Relaxed crystal structures

MgHg2Te3 (Cc), relaxed in HSE06:
{"group": "Cc", "cell": {"a": 7.993, "b": 13.843, "c": 8.01, "beta": 109.54}, "sites": [["Mg", "4a", 0, 0.0831, 0], ["Hg", "4a", 0.0015, 0.4171, 1.0017], ["Hg", "4a", 0.0019, 0.249, 0.5026], ["Te", "4a", 0.3725, 0.084, 0.1254], ["Te", "4a", 0.3787, 0.2517, 0.6263], ["Te", "4a", 0.3789, 0.4192, 0.1295]]}

HgGaSbTe (Pmn21), relaxed in HSE06:
{"group": "Pmn2_1", "cell": {"a": 4.432, "b": 9.024, "c": 6.372}, "sites": [["Ga", "2a", 0, 0.1183, 0], ["Hg", "2a", 0, 0.6594, 1.0139], ["Sb", "2a", 0, 0.8903, 0.735], ["Te", "2a", 0, 0.3731, 0.7913]]}
